Relaxed structures: In0.25Ga0.75As0.3125Sb0.6875/Al0.6875Ga0.3125Sb on InAs(001)

Each layer is strained to the substrate's lattice, and an alloy is one quasirandom cell.

A superlattice of the two layers (Al18As6Ga23In7Sb42), relaxed in r2SCAN:
96
Lattice="8.6069 0 0 0 8.6069 0 0 0 36.8062" pbc="T T T"
Ga 0.042 4.295 0.637
Ga 4.353 0.008 0.736
In 8.551 0.011 0.721
Ga 4.293 4.297 0.668
As 6.361 0.007 2.15
Sb 6.481 4.297 2.119
Sb 2.157 4.284 2.232
Sb 2.232 0.019 2.315
In 6.449 2.055 3.773
Ga 2.176 2.17 3.836
Ga 2.159 6.436 3.757
In 6.465 6.553 3.751
Sb 0.093 2.114 5.43
Sb 0.118 6.488 5.39
Sb 4.204 6.479 5.353
Sb 4.231 2.127 5.451
Ga 4.278 4.348 6.846
Ga 0.052 4.316 6.889
Ga 0.169 8.588 6.998
Ga 4.172 8.558 6.962
Sb 6.439 4.401 8.312
Sb 6.457 8.5 8.332
Sb 2.198 4.307 8.433
As 2.19 8.58 8.464
Ga 2.264 2.047 9.842
In 6.336 2.155 9.912
Ga 2.179 6.534 9.9
Ga 6.435 6.442 9.956
As 0.022 6.411 11.221
Sb 0.115 2.207 11.324
As 4.282 6.482 11.302
As 4.178 2.112 11.399
Ga 4.222 4.327 12.634
Ga 0.086 4.438 12.695
Ga 4.302 8.571 12.74
In 8.557 8.488 12.832
Sb 6.441 4.325 14.046
As 6.309 8.583 14.165
Sb 2.173 4.357 14.317
Sb 2.246 8.566 14.407
In 6.426 2.089 15.705
Ga 2.172 2.174 15.831
In 6.389 6.513 15.757
Ga 2.199 6.441 15.932
Sb 0.052 2.139 17.381
Sb 4.243 2.159 17.439
Sb 0.036 6.469 17.409
Sb 4.253 6.453 17.525
Al 8.603 4.297 18.924
Al 0.018 0.009 18.955
Ga 4.264 0.025 18.987
Al 4.291 4.282 19.012
Sb 2.141 0.01 20.543
Sb 6.444 0.015 20.482
Sb 2.121 4.297 20.521
Sb 6.47 4.293 20.504
Al 6.448 6.461 22.031
Al 2.139 2.162 22.083
Al 6.453 2.15 22.058
Al 2.144 6.449 22.066
Sb 4.303 2.162 23.612
Sb 8.593 2.152 23.619
Sb 4.308 6.447 23.597
Sb 8.588 6.461 23.595
Ga 4.306 4.31 25.148
Al 4.303 8.603 25.146
Al 8.595 4.315 25.15
Al 8.596 8.602 25.15
Sb 6.45 0.001 26.696
Sb 2.157 4.316 26.679
Sb 6.441 4.309 26.696
Sb 2.146 8.6 26.679
Al 2.147 2.15 28.214
Ga 6.448 2.153 28.222
Ga 2.151 6.461 28.217
Ga 6.447 6.46 28.224
Sb 4.304 2.139 29.749
Sb 4.299 6.47 29.745
Sb 8.604 6.453 29.747
Sb 8.596 2.16 29.756
Al 8.596 0 31.291
Al 0 4.31 31.307
Al 4.3 4.306 31.264
Ga 4.31 8.606 31.289
Sb 2.161 0 32.82
Sb 2.175 4.308 32.834
Sb 6.43 4.313 32.82
Sb 6.444 8.602 32.847
Al 2.185 2.147 34.37
Al 6.431 2.17 34.371
Al 6.432 6.442 34.393
Al 2.183 6.464 34.38
Sb 0.007 2.218 35.852
Sb 0.011 6.394 35.876
Sb 4.308 2.136 35.961
Sb 4.303 6.473 35.978
